Relaxed point defects in GaTeCl (Pnnm)

Each is one defect in a periodic cell, named by the atoms that it adds and removes. Nearby atoms may have rearranged, and its site needn't be the most stable one. Unless it was free, the lattice is the bulk crystal's, which may come from another functional.

One Cl vacancy (Cl15Ga16Te16, charge +1), relaxed in r2SCAN+rVV10:
47
Lattice="-5.8471 0 8.1718 -5.8471 0 -8.1718 0 -14.4013 0" pbc="T T T"
Cl -7.217 -13.283 -6.168
Cl -4.436 -1.008 -6.139
Te -4.476 -12.188 -4.104
Ga -5.753 -9.887 -4.074
Cl -4.283 -8.274 -4.079
Cl -7.353 -6.181 -4.124
Ga -5.936 -4.508 -4.091
Te -7.245 -2.227 -4.092
Cl -7.217 -13.324 -2.07
Ga -8.637 -11.67 -2.126
Ga -2.889 -11.713 -2.056
Cl -4.434 -1.012 -2.055
Te -7.377 -9.377 -2.036
Te -1.533 -9.397 -2.05
Te -4.33 -4.972 -2.041
Te -10.164 -4.946 -2.045
Ga -8.849 -2.666 -2.043
Ga -3.026 -2.691 -2.047
Te -10.166 -12.206 -0.01
Te -4.479 -12.181 -0.007
Ga -0.242 -10.361 -0.008
Ga -5.755 -9.886 -0.003
Cl -4.294 -8.263 0.013
Cl -7.376 -6.176 -0.016
Cl -1.429 -6.221 -0.015
Ga -5.949 -4.509 -0.005
Ga -0.079 -4.487 -0.004
Te -7.238 -2.218 0.001
Te -1.419 -2.231 0
Ga -2.884 -11.707 2.04
Te -7.378 -9.377 2.029
Te -1.522 -9.393 2.039
Te -4.333 -4.97 2.035
Te -10.164 -4.945 2.039
Ga -8.85 -2.664 2.042
Ga -3.024 -2.691 2.048
Cl -7.219 -13.32 2.06
Ga -8.64 -11.667 2.111
Cl -4.434 -1.014 2.054
Te -4.472 -12.185 4.085
Ga -5.755 -9.887 4.068
Cl -4.287 -8.272 4.104
Cl -7.355 -6.181 4.091
Ga -5.938 -4.507 4.084
Te -7.248 -2.227 4.094
Cl -4.436 -1.009 6.129
Cl -7.218 -13.284 6.157

One Cl vacancy (Cl15Ga16Te16, charge -1), loosely relaxed in r2SCAN+rVV10:
47
Lattice="-5.8471 0 8.1718 -5.8471 0 -8.1718 0 -14.4013 0" pbc="T T T"
Cl -7.291 -13.437 -6.12
Cl -4.474 -1.092 -6.129
Ga -5.807 -9.891 -4.15
Te -4.429 -12.139 -4.075
Cl -4.388 -8.207 -4.117
Cl -7.41 -6.13 -4.107
Ga -5.938 -4.52 -4.087
Te -7.25 -2.244 -4.089
Cl -7.262 -13.427 -2.076
Ga -8.717 -11.778 -1.998
Ga -2.783 -11.685 -2.04
Te -7.382 -9.497 -2.037
Te -1.472 -9.46 -1.975
Te -10.18 -4.989 -2.05
Te -4.332 -5.004 -2.037
Ga -8.857 -2.71 -2.046
Ga -3.023 -2.718 -2.049
Cl -4.485 -1.096 -2.045
Te -4.425 -12.178 -0.009
Te -10.34 -12.029 -0.002
Ga -5.769 -9.924 -0.002
Ga -10.99 -9.155 -0.003
Cl -4.369 -8.23 0.003
Cl -1.503 -6.161 -0.014
Cl -7.407 -6.144 -0.019
Ga -5.948 -4.512 -0.002
Ga -0.084 -4.494 -0.004
Te -7.255 -2.226 0
Te -1.415 -2.237 -0.004
Ga -8.713 -11.776 1.991
Ga -2.786 -11.686 2.028
Te -7.375 -9.494 2.041
Te -1.468 -9.462 1.966
Te -10.175 -4.989 2.037
Te -4.329 -5.004 2.034
Ga -8.856 -2.709 2.045
Ga -3.02 -2.718 2.044
Cl -4.484 -1.098 2.044
Cl -7.267 -13.433 2.068
Te -4.428 -12.154 4.064
Cl -4.383 -8.209 4.135
Cl -7.406 -6.138 4.069
Ga -5.944 -4.517 4.076
Te -7.251 -2.233 4.092
Ga -5.799 -9.897 4.151
Cl -7.287 -13.436 6.108
Cl -4.477 -1.096 6.102

One Te vacancy (Cl16Ga16Te15, charge +2), loosely relaxed in r2SCAN+rVV10:
47
Lattice="-5.8471 0 8.1718 -5.8471 0 -8.1718 0 -14.4013 0" pbc="T T T"
Cl -7.201 -13.264 -6.127
Cl -4.425 -1.05 -6.122
Cl -4.385 -8.174 -4.415
Te -4.543 -12.174 -4.152
Ga -5.78 -9.815 -4.248
Cl -7.359 -6.17 -4.129
Ga -5.902 -4.533 -4.092
Te -7.204 -2.251 -4.089
Ga -8.371 -11.608 -2.548
Te -1.866 -9.352 -2.226
Te -7.284 -9.342 -2.054
Te -10.081 -5.003 -2.069
Ga -2.994 -2.735 -2.062
Ga -2.908 -11.753 -2.01
Te -4.305 -5.012 -2.037
Ga -8.822 -2.681 -2.047
Cl -4.394 -1.051 -2.017
Cl -7.303 -13.343 -1.917
Te -4.514 -12.289 -0.013
Ga -5.721 -9.97 -0.003
Cl -10.214 -9.032 0.023
Ga -0.654 -8.772 0
Cl -4.312 -8.289 -0.009
Cl -1.263 -6.471 -0.015
Cl -7.345 -6.242 -0.01
Ga -5.924 -4.558 0.001
Ga -11.59 -4.519 0.004
Te -1.377 -2.365 0.006
Te -7.216 -2.276 0.007
Cl -7.329 -13.337 1.873
Ga -2.89 -11.743 1.969
Te -4.307 -5.014 2.042
Cl -4.384 -1.042 2.026
Te -7.268 -9.342 2.062
Te -10.08 -5.004 2.075
Ga -8.825 -2.68 2.056
Ga -2.994 -2.737 2.071
Te -1.887 -9.325 2.217
Ga -8.376 -11.603 2.544
Te -4.511 -12.194 4.117
Cl -7.353 -6.178 4.12
Ga -5.903 -4.535 4.097
Te -7.204 -2.254 4.097
Ga -5.755 -9.837 4.245
Cl -4.377 -8.187 4.458
Cl -7.24 -13.293 6.011
Cl -4.423 -1.052 6.118

One Te vacancy (Cl16Ga16Te15, charge -2), loosely relaxed in r2SCAN+rVV10:
47
Lattice="-5.8471 0 8.1718 -5.8471 0 -8.1718 0 -14.4013 0" pbc="T T T"
Te -6.963 -9.688 -6.337
Cl -4.533 -1.107 -6.109
Cl -7.399 -6.089 -4.14
Ga -5.943 -4.467 -4.093
Te -7.276 -2.189 -4.064
Te -4.422 -12.139 -3.983
Ga -5.732 -9.885 -4.033
Cl -4.276 -8.207 -3.988
Te -7.355 -9.377 -2.083
Ga -2.721 -11.697 -2.043
Te -10.182 -4.999 -2.044
Te -4.351 -4.959 -2.035
Ga -8.888 -2.704 -2.031
Ga -3.029 -2.683 -2.044
Cl -4.513 -1.08 -2.018
Ga -9.108 -11.5 -1.872
Cl -7.665 -13.218 -1.75
Te -4.4 -12.079 -0.015
Ga -10.569 -10.567 -0.006
Ga -5.784 -9.814 -0.011
Cl -10.052 -8.333 0.001
Cl -4.316 -8.161 -0.002
Cl -1.538 -6.146 -0.009
Cl -7.425 -6.042 -0.016
Ga -0.1 -4.514 0.001
Ga -5.958 -4.429 0.001
Te -1.413 -2.232 0.006
Te -7.288 -2.149 0.004
Cl -7.617 -13.216 1.799
Ga -9.09 -11.513 1.851
Cl -1.428 -13.516 1.97
Ga -2.722 -11.704 2.015
Te -10.179 -4.994 2.047
Te -4.353 -4.963 2.04
Ga -8.888 -2.697 2.038
Ga -3.031 -2.687 2.05
Cl -4.516 -1.083 2.02
Te -7.35 -9.367 2.059
Te -4.418 -12.135 3.958
Ga -5.737 -9.878 4.012
Cl -4.266 -8.211 3.988
Cl -7.401 -6.089 4.122
Ga -5.945 -4.466 4.096
Te -7.276 -2.186 4.073
Cl -4.541 -1.122 6.099
Cl -7.269 -13.504 6.174
Te -6.984 -9.668 6.3

One Ga vacancy (Cl16Ga15Te16, charge -3), loosely relaxed in r2SCAN+rVV10:
47
Lattice="-5.8471 0 8.1718 -5.8471 0 -8.1718 0 -14.4013 0" pbc="T T T"
Cl -7.278 -13.398 -6.118
Cl -4.528 -1.092 -6.101
Te -4.455 -12.12 -4.079
Ga -5.834 -9.87 -3.952
Cl -4.391 -8.193 -4.006
Ga -5.947 -4.458 -4.04
Te -7.269 -2.199 -4.038
Cl -7.301 -6.157 -3.857
Te -4.126 -4.96 -2.197
Cl -7.369 -13.444 -2.143
Ga -8.662 -11.643 -2.086
Te -1.502 -9.482 -2.069
Ga -2.901 -11.736 -1.959
Te -10.228 -4.937 -2.046
Ga -2.997 -2.611 -2.025
Cl -4.48 -1.023 -2.018
Te -7.325 -9.5 -1.92
Ga -8.837 -2.663 -1.924
Te -10.268 -12.149 -0.007
Te -4.528 -11.812 -0.007
Ga -11.629 -9.907 -0.003
Cl -10.255 -8.18 0.004
Cl -4.476 -7.867 0.017
Cl -7.432 -6.083 -0.019
Cl -1.567 -6.066 0
Ga -5.28 -5.836 0.003
Ga -0.095 -4.443 0.002
Te -7.21 -2.335 0.014
Te -1.379 -2.141 0.004
Ga -2.903 -11.741 1.946
Te -7.338 -9.486 1.927
Ga -8.843 -2.661 1.944
Te -10.226 -4.942 2.048
Ga -2.995 -2.596 2.036
Cl -4.481 -1.012 2.034
Cl -7.359 -13.432 2.121
Ga -8.662 -11.64 2.072
Te -1.503 -9.488 2.064
Te -4.131 -4.94 2.2
Cl -7.299 -6.153 3.824
Ga -5.832 -9.861 3.947
Cl -4.386 -8.189 4.027
Ga -5.95 -4.452 4.042
Te -4.46 -12.116 4.065
Te -7.269 -2.193 4.054
Cl -7.277 -13.395 6.113
Cl -4.524 -1.096 6.112

One interstitial Cl atom (Cl17Ga16Te16, charge +1), loosely relaxed in r2SCAN+rVV10:
49
Lattice="-5.8471 0 8.1718 -5.8471 0 -8.1718 0 -14.4013 0" pbc="T T T"
Cl -4.426 -0.826 -6.164
Cl -7.387 -6.129 -4.206
Ga -5.939 -9.894 -4.148
Cl -4.406 -8.362 -4.121
Ga -5.974 -4.46 -4.115
Te -7.301 -2.189 -4.132
Te -4.801 -12.278 -3.984
Ga -2.935 -11.738 -2.172
Te -7.528 -9.44 -2.062
Te -1.67 -9.425 -2.149
Te -4.359 -4.873 -2.064
Ga -8.879 -2.622 -2.052
Ga -3.031 -2.617 -2.099
Cl -4.516 -1 -2.072
Ga -8.787 -11.749 -2.036
Cl -7.346 -13.375 -1.856
Cl -7.475 -5.886 -0.391
Te -10.651 -12.308 -0.235
Ga -5.78 -10.06 -0.211
Te -4.447 -12.294 -0.082
Ga -0.099 -9.911 -0.063
Ga -5.981 -4.326 -0.079
Cl -10.23 -8.409 -0.029
Cl -4.498 -8.328 0.024
Cl -1.516 -6.152 0.024
Ga -0.122 -4.466 -0.041
Te -1.454 -2.195 -0.015
Te -7.284 -2.056 -0.029
Cl -1.442 -13.349 1.984
Cl -7.325 -13.201 1.998
Ga -9.338 -12.298 1.974
Ga -2.899 -11.708 1.98
Te -7.381 -10.164 1.983
Te -1.676 -9.399 1.979
Cl -7.609 -7.871 1.982
Te -4.472 -4.936 2.009
Te -10.177 -4.835 2.01
Ga -3.078 -2.698 2.013
Ga -8.87 -2.558 2.01
Cl -4.492 -1.01 2.001
Te -4.447 -12.305 4.037
Cl -4.492 -8.332 3.967
Ga -5.987 -4.347 4.1
Te -7.278 -2.069 4.05
Ga -5.773 -10.069 4.172
Cl -7.474 -5.912 4.409
Cl -7.343 -13.366 5.833
Te -4.356 -4.881 6.081
Cl -4.521 -1.009 6.087

One interstitial Cl atom (Cl17Ga16Te16, charge -1), relaxed in r2SCAN+rVV10:
49
Lattice="-5.8471 0 8.1718 -5.8471 0 -8.1718 0 -14.4013 0" pbc="T T T"
Cl -4.456 -1.076 -6.176
Cl -7.239 -13.462 -6.144
Ga -5.585 -9.702 -4.259
Cl -7.367 -6.151 -4.169
Te -4.452 -12.107 -4.134
Ga -5.911 -4.523 -4.121
Te -7.226 -2.237 -4.127
Cl -4.537 -8.104 -3.108
Ga -2.796 -11.788 -2.106
Te -7.327 -9.582 -2.079
Te -10.157 -4.954 -2.107
Te -4.299 -4.945 -2.064
Ga -8.844 -2.69 -2.086
Ga -2.996 -2.676 -2.076
Cl -4.454 -1.05 -2.116
Cl -7.271 -13.497 -1.982
Ga -8.656 -11.787 -2.025
Te -1.472 -9.576 -2.046
Cl -10.372 -8.087 -0.927
Te -4.397 -12.288 -0.063
Ga -5.68 -10.009 -0.087
Cl -7.364 -6.178 -0.081
Te -10.306 -12.102 0.014
Cl -1.536 -6.137 -0.025
Ga -5.939 -4.524 -0.039
Ga -0.07 -4.518 -0.049
Te -7.236 -2.24 -0.034
Te -1.38 -2.232 -0.029
Ga -11.461 -9.711 0.14
Cl -4.297 -8.323 0.174
Cl -7.247 -13.497 2.001
Ga -8.629 -11.783 2.021
Ga -2.846 -11.815 2.021
Te -7.179 -9.616 2.025
Te -1.642 -9.515 2.03
Te -10.154 -4.996 1.998
Te -4.324 -5.006 1.999
Ga -8.853 -2.71 2.002
Ga -2.986 -2.743 2.007
Cl -4.447 -1.114 2.003
Cl -10.216 -8.693 2.064
Cl -4.294 -8.316 3.927
Cl -7.371 -6.175 4.043
Ga -5.943 -4.522 4.033
Te -7.238 -2.237 4.041
Te -4.404 -12.296 4.097
Ga -5.676 -10.01 4.134
Cl -7.26 -13.5 6.022
Cl -4.453 -1.062 6.115

One interstitial Te atom (Cl16Ga16Te17, charge -2), loosely relaxed in r2SCAN+rVV10:
49
Lattice="-5.8471 0 8.1718 -5.8471 0 -8.1718 0 -14.4013 0" pbc="T T T"
Cl -4.451 -1.124 -6.149
Te -4.419 -12.068 -4.161
Te -7.238 -2.311 -4.151
Ga -5.795 -9.873 -4.097
Cl -4.427 -8.134 -4.111
Cl -7.4 -6.19 -4.05
Ga -5.925 -4.577 -4.109
Cl -7.367 -13.562 -3.199
Ga -2.839 -11.664 -2.091
Te -1.64 -9.337 -2.143
Te -4.298 -5.071 -2.088
Te -10.169 -5.027 -2.067
Ga -3.023 -2.768 -2.066
Ga -8.85 -2.749 -2.095
Cl -4.484 -1.146 -2.106
Te -7.405 -9.566 -2.025
Ga -8.475 -12.02 -1.826
Cl -1.533 -13.373 -1.655
Te -4.374 -12.019 0.014
Te -10.512 -11.818 0.007
Ga -5.781 -9.837 0.011
Ga -0.107 -9.657 -0.01
Cl -4.344 -8.154 0.008
Cl -10.372 -7.962 -0.009
Cl -7.388 -6.371 -0.036
Cl -1.598 -6.088 -0.036
Ga -5.954 -4.724 -0.04
Ga -0.078 -4.509 -0.032
Te -7.209 -2.43 -0.035
Te -1.417 -2.243 -0.024
Te -7.509 -13.472 0.085
Cl -1.465 -13.34 1.789
Ga -8.498 -11.982 1.929
Te -4.313 -5.074 2.023
Te -10.166 -5.03 2.002
Ga -8.846 -2.751 2.031
Ga -3.036 -2.776 2.001
Cl -4.481 -1.135 2.031
Ga -2.817 -11.643 2.097
Te -7.395 -9.538 2.05
Te -1.639 -9.307 2.126
Cl -7.346 -13.416 3.376
Cl -7.404 -6.189 3.998
Ga -5.93 -4.574 4.047
Ga -5.762 -9.889 4.102
Cl -4.417 -8.129 4.142
Te -7.229 -2.3 4.081
Te -4.352 -12.062 4.186
Cl -4.464 -1.129 6.115

One interstitial Ga atom (Cl16Ga17Te16, charge +3), relaxed in r2SCAN+rVV10:
49
Lattice="-5.8471 0 8.1718 -5.8471 0 -8.1718 0 -14.4013 0" pbc="T T T"
Cl -7.172 -13.354 -6.104
Te -4.429 -5.023 -6.141
Cl -4.276 -8.229 -4.165
Te -4.411 -12.178 -4.089
Ga -5.702 -9.872 -4.113
Ga -5.99 -4.533 -4.062
Te -7.279 -2.225 -4.09
Cl -7.415 -6.176 -4.006
Ga -8.734 -11.514 -2.068
Te -1.601 -9.367 -2.136
Te -4.238 -5.032 -2.141
Ga -8.812 -2.89 -2.065
Cl -4.52 -1.051 -2.072
Ga -2.776 -11.719 -2.047
Te -7.265 -9.383 -2.035
Ga -3.067 -2.678 -2.047
Cl -7.415 -13.412 -1.731
Cl -10.127 -0.999 -1.719
Te -4.372 -12.189 -0.005
Te -10.306 -12.008 -0.005
Ga -5.655 -9.904 0
Ga -0.156 -9.596 0
Cl -10.116 -8.31 0.017
Cl -4.288 -8.197 0.009
Cl -1.557 -6.205 -0.017
Cl -7.421 -6.088 -0.023
Ga -5.681 -4.812 -0.006
Ga -0.188 -4.499 -0.007
Te -7.235 -2.398 -0.001
Te -1.471 -2.214 -0.001
Ga -8.752 -0.007 -0.003
Cl -7.403 -13.405 1.715
Cl -10.118 -0.991 1.722
Ga -2.776 -11.725 2.041
Te -7.266 -9.376 2.032
Ga -3.068 -2.685 2.04
Ga -8.729 -11.511 2.055
Te -1.602 -9.373 2.135
Te -4.241 -5.037 2.132
Ga -8.811 -2.89 2.062
Cl -4.52 -1.056 2.057
Cl -7.416 -6.178 3.971
Te -4.419 -12.18 4.076
Ga -5.703 -9.868 4.111
Ga -5.99 -4.536 4.054
Te -7.275 -2.226 4.087
Cl -4.274 -8.227 4.187
Cl -7.173 -13.35 6.102
Te -4.426 -5.027 6.132

One interstitial Ga atom (Cl16Ga17Te16, charge +1), relaxed in r2SCAN+rVV10:
49
Lattice="-5.8471 0 8.1718 -5.8471 0 -8.1718 0 -14.4013 0" pbc="T T T"
Cl -7.252 -13.31 -6.107
Cl -4.402 -1.169 -6.097
Te -4.483 -12.126 -4.083
Ga -5.793 -9.842 -4.098
Cl -4.327 -8.221 -4.135
Ga -5.903 -4.562 -4.079
Te -7.213 -2.279 -4.096
Cl -7.366 -6.186 -4.038
Cl -7.279 -13.227 -2.096
Ga -8.745 -11.534 -2.092
Te -1.607 -9.351 -2.085
Te -4.236 -5.06 -2.091
Ga -8.8 -2.87 -2.088
Cl -4.441 -1.095 -2.069
Ga -2.847 -11.67 -2.047
Te -7.365 -9.328 -2.039
Te -10.179 -5.077 -2.037
Ga -3 -2.739 -2.04
Ga -8.72 -14.388 0.004
Te -4.453 -12.158 -0.007
Te -10.36 -11.956 -0.005
Ga -5.763 -9.877 -0.005
Ga -0.032 -9.671 -0.003
Cl -4.3 -8.243 0.005
Cl -10.195 -8.124 0.008
Cl -7.339 -6.289 -0.014
Cl -1.547 -6.165 -0.014
Ga -5.802 -4.748 -0.005
Ga -0.086 -4.529 -0.005
Te -7.175 -2.469 0
Te -1.39 -2.244 -0.001
Ga -2.845 -11.664 2.033
Te -7.362 -9.321 2.03
Te -10.182 -5.073 2.03
Ga -3 -2.734 2.036
Cl -7.282 -13.22 2.093
Ga -8.745 -11.526 2.084
Te -1.605 -9.346 2.079
Te -4.236 -5.055 2.082
Ga -8.8 -2.868 2.086
Cl -4.443 -1.092 2.065
Cl -7.367 -6.183 3.997
Te -4.478 -12.122 4.067
Ga -5.795 -9.843 4.094
Ga -5.902 -4.562 4.07
Te -7.212 -2.279 4.098
Cl -4.325 -8.226 4.161
Cl -7.253 -13.314 6.097
Cl -4.404 -1.173 6.093

Cl in place of one Te atom (Cl17Ga16Te15, charge +1), relaxed in r2SCAN+rVV10:
48
Lattice="-5.8471 0 8.1718 -5.8471 0 -8.1718 0 -14.4013 0" pbc="T T T"
Cl -7.173 -13.341 -6.192
Cl -4.459 -1.031 -6.14
Te -4.491 -12.239 -4.126
Ga -5.746 -9.916 -4.077
Cl -4.273 -8.313 -4.064
Cl -7.357 -6.198 -4.087
Ga -5.949 -4.516 -4.082
Te -7.269 -2.243 -4.073
Ga -8.634 -11.649 -2.173
Ga -2.832 -11.779 -2.052
Te -1.533 -9.467 -2.085
Te -7.356 -9.389 -2.03
Te -10.188 -4.981 -2.045
Te -4.332 -4.975 -2.042
Ga -8.89 -2.698 -2.039
Ga -3.027 -2.693 -2.038
Cl -4.448 -1.019 -2.037
Cl -7.341 -13.339 -1.858
Te -4.456 -12.232 -0.01
Cl -10.063 -11.699 -0.006
Ga -5.721 -9.93 -0.005
Ga -11.684 -9.733 -0.002
Cl -4.287 -8.291 0.013
Cl -10.126 -8.245 0.004
Cl -7.355 -6.203 -0.012
Cl -1.516 -6.21 -0.01
Ga -5.943 -4.522 0.001
Ga -0.106 -4.528 0
Te -7.276 -2.261 0.005
Te -1.414 -2.25 0.006
Cl -7.348 -13.338 1.843
Ga -2.826 -11.774 2.029
Te -7.358 -9.397 2.017
Te -10.19 -4.981 2.047
Te -4.333 -4.975 2.046
Ga -8.89 -2.699 2.047
Ga -3.027 -2.694 2.047
Cl -4.444 -1.017 2.045
Ga -8.659 -11.651 2.125
Te -1.54 -9.455 2.074
Te -4.487 -12.248 4.1
Ga -5.746 -9.926 4.061
Cl -4.273 -8.324 4.083
Cl -7.354 -6.201 4.069
Ga -5.95 -4.516 4.084
Te -7.271 -2.243 4.084
Cl -4.461 -1.032 6.141
Cl -7.184 -13.352 6.153

Te in place of one Cl atom (Cl15Ga16Te17, charge -1), loosely relaxed in r2SCAN+rVV10:
48
Lattice="-5.8471 0 8.1718 -5.8471 0 -8.1718 0 -14.4013 0" pbc="T T T"
Cl -4.451 -1.029 -6.108
Te -4.453 -12.226 -4.126
Ga -5.782 -9.948 -4.075
Cl -7.366 -6.121 -4.084
Ga -5.919 -4.475 -4.09
Te -7.235 -2.193 -4.076
Cl -4.354 -8.269 -4.025
Ga -2.869 -11.729 -2.068
Te -7.418 -9.432 -2.074
Te -10.151 -4.981 -2.066
Te -4.294 -4.95 -2.057
Cl -1.447 -13.407 -2.01
Cl -7.228 -13.349 -2.048
Ga -8.712 -11.725 -2.026
Te -1.531 -9.505 -2.047
Ga -8.862 -2.693 -2.048
Ga -2.972 -2.682 -2.045
Cl -4.449 -1.066 -2.008
Te -10.324 -12.255 -0.012
Te -4.486 -12.14 -0.009
Ga -11.551 -9.893 -0.005
Ga -5.819 -9.863 -0.009
Cl -4.364 -8.224 0.003
Te -9.931 -8.044 0.036
Cl -7.292 -6.074 -0.023
Cl -1.603 -6.106 -0.015
Ga -0.066 -4.551 -0.005
Ga -5.867 -4.415 -0.004
Te -7.254 -2.188 0.005
Te -1.36 -2.247 0.006
Cl -1.447 -13.408 1.988
Cl -7.228 -13.338 2.036
Ga -8.715 -11.718 2.004
Ga -2.864 -11.726 2.047
Te -1.538 -9.498 2.028
Te -4.297 -4.957 2.049
Ga -2.976 -2.69 2.045
Cl -4.449 -1.069 2.016
Te -7.411 -9.428 2.059
Te -10.149 -4.991 2.053
Ga -8.867 -2.69 2.056
Te -4.449 -12.23 4.099
Ga -5.782 -9.961 4.058
Cl -4.357 -8.279 4.05
Cl -7.367 -6.116 4.053
Ga -5.92 -4.47 4.08
Te -7.227 -2.187 4.081
Cl -4.461 -1.044 6.161

Te in place of one Ga atom (Cl16Ga15Te17, charge +3), loosely relaxed in r2SCAN+rVV10:
48
Lattice="-5.8471 0 8.1718 -5.8471 0 -8.1718 0 -14.4013 0" pbc="T T T"
Cl -7.17 -13.365 -6.087
Cl -4.411 -0.96 -6.089
Cl -4.142 -8.382 -4.268
Ga -5.764 -9.936 -4.193
Te -4.522 -12.252 -4.06
Cl -7.287 -6.291 -4.099
Ga -5.95 -4.529 -4.112
Te -7.254 -2.252 -4.064
Te -7.584 -9.257 -2.244
Ga -8.809 -11.726 -2.091
Ga -2.768 -11.737 -2.138
Cl -7.168 -13.146 -1.987
Te -1.556 -9.4 -1.992
Te -10.184 -4.972 -2.038
Te -4.334 -4.869 -2.044
Ga -8.89 -2.683 -2.032
Ga -2.974 -2.604 -2.017
Cl -4.37 -0.88 -1.905
Te -4.309 -12.47 -0.039
Te -10.349 -12.219 -0.014
Te -5.937 -10.038 0.016
Ga -11.585 -9.92 0
Cl -10.12 -8.301 0.018
Cl -7.331 -6.213 -0.024
Cl -1.54 -6.23 -0.015
Ga -0.12 -4.553 -0.002
Ga -5.97 -4.485 0.005
Te -7.278 -2.215 0.006
Te -1.348 -2.229 0.017
Cl -4.438 -8.267 0.067
Cl -7.158 -13.121 1.962
Te -1.561 -9.412 1.99
Te -10.179 -4.967 2.03
Te -4.346 -4.906 2.05
Ga -8.893 -2.676 2.047
Ga -2.997 -2.635 2.032
Cl -4.402 -0.928 1.974
Ga -2.777 -11.757 2.089
Ga -8.816 -11.719 2.065
Te -7.613 -9.248 2.25
Te -4.523 -12.25 4.027
Cl -7.328 -6.262 4.089
Ga -5.963 -4.523 4.112
Te -7.249 -2.225 4.07
Ga -5.774 -9.939 4.185
Cl -4.152 -8.397 4.276
Cl -7.177 -13.362 6.067
Cl -4.411 -0.97 6.104

Te in place of one Ga atom (Cl16Ga15Te17, charge +1), loosely relaxed in r2SCAN+rVV10:
48
Lattice="-5.8471 0 8.1718 -5.8471 0 -8.1718 0 -14.4013 0" pbc="T T T"
Cl -4.399 -1.036 -6.132
Te -4.559 -12.298 -4.064
Ga -5.864 -10.017 -4.083
Cl -7.306 -6.159 -4.065
Ga -5.895 -4.481 -4.088
Te -7.183 -2.185 -4.086
Cl -4.398 -8.387 -3.929
Te -7.699 -9.483 -2.205
Ga -8.849 -11.862 -2.057
Ga -2.899 -11.697 -2.102
Te -4.249 -4.916 -2.068
Ga -8.794 -2.68 -2.062
Cl -7.29 -13.378 -2.044
Cl -1.468 -13.342 -2.015
Te -1.562 -9.432 -2.044
Te -10.099 -4.95 -2.045
Ga -2.958 -2.628 -2.018
Cl -4.416 -0.985 -1.977
Te -10.441 -12.298 -0.014
Te -4.529 -12.154 -0.011
Ga -11.662 -9.973 -0.005
Te -5.736 -9.481 -0.009
Cl -10.196 -8.347 0.013
Cl -7.192 -6.313 -0.006
Cl -1.392 -6.059 -0.026
Ga -5.843 -4.555 0.005
Ga -11.668 -4.404 0.001
Te -7.196 -2.3 0.007
Te -1.333 -2.157 0.008
Cl -3.804 -7.888 0.062
Cl -7.289 -13.372 2.008
Cl -1.472 -13.347 2.012
Ga -8.842 -11.851 2.024
Te -1.553 -9.446 2.042
Ga -2.954 -2.624 2.038
Cl -4.413 -0.984 2.004
Ga -2.903 -11.702 2.086
Te -10.11 -4.955 2.054
Te -4.248 -4.908 2.079
Ga -8.798 -2.687 2.071
Te -7.684 -9.467 2.184
Te -4.584 -12.285 4.034
Cl -4.397 -8.363 3.957
Cl -7.307 -6.151 4.045
Ga -5.863 -9.991 4.083
Ga -5.892 -4.477 4.101
Te -7.193 -2.19 4.103
Cl -4.398 -1.032 6.133
